Orthorhombic Ag4Cd2SnPbTe8 from first principles

Ag4Cd2SnPbTe8 was built from Ag2CdSnTe4 (I-42m; itself a constructed crystal) by replacing 50% of the Sn by Pb in an ordered pattern.

r2SCAN: meta-GGA DFT (VASP), gave the structure
PBEsol: plane-wave DFT (VASP), relaxed for itself
SevenNet-l3i5: machine-learned potential, relaxed for itself

Computing times, on virtual CPUs of a shared Intel Xeon server
Method | k-points | One run
r2SCAN (VASP) | 4×4×4 | not given
r2SCAN (GPAW) | 4×4×4 | 11 min on 8 CPUs
PBEsol (VASP) | 4×4×4 | not given
SCAN+rVV10 (VASP) | 4×4×4 | not given
HSE06 (VASP) | 2×2×2 | not given
SevenNet-l3i5 | n/a | under 1 s on 1 CPU
One run is the wall time to compute the 16-atom cell from scratch, at fixed geometry with those k-points, plus any analysis of its bands, orbitals and charges, which differs between methods.

Property | Method and value
Formation energy (eV/atom) | r2SCAN gives −0.245, PBEsol gives −0.125, SevenNet-l3i5 gives −0.213
Volume per atom (Å³) | r2SCAN gives 34.35, PBEsol gives 33.22, SevenNet-l3i5 gives 35.66
Bulk modulus (GPa) | SevenNet-l3i5 gives 32

It has no band gap in r2SCAN. The hybrid TPSSh in the program VASP has no result, as it ends with partly filled bands, in which exact exchange at long range can trap a run.

At 0 K, SevenNet-l3i5 finds no imaginary vibration in a supercell of 64 atoms.

{"space_group": "Amm2 (No. 38)", "abc_angstrom": [9.186, 9.186, 13.026], "angles": [90, 90, 90], "sites": [["Ag", "8f", 0.2523, 0.2489, 0.25], ["Cd", "2a", 0, 0, 0.9974], ["Cd", "2b", 0.5, 0, 0.5021], ["Pb", "2a", 0, 0, 0.5001], ["Sn", "2b", 0.5, 0, 0.0002], ["Te", "4c", 0.2532, 0, 0.6335], ["Te", "4c", 0.2542, 0, 0.128], ["Te", "4d", 0, 0.252, 0.3658], ["Te", "4e", 0.5, 0.2535, 0.3729]]}

Cd has 4 Te at 2.84 to 2.89 Å; Ag has 4 Te at 2.76 to 2.78 Å; Sn has 4 Te at 2.81 Å.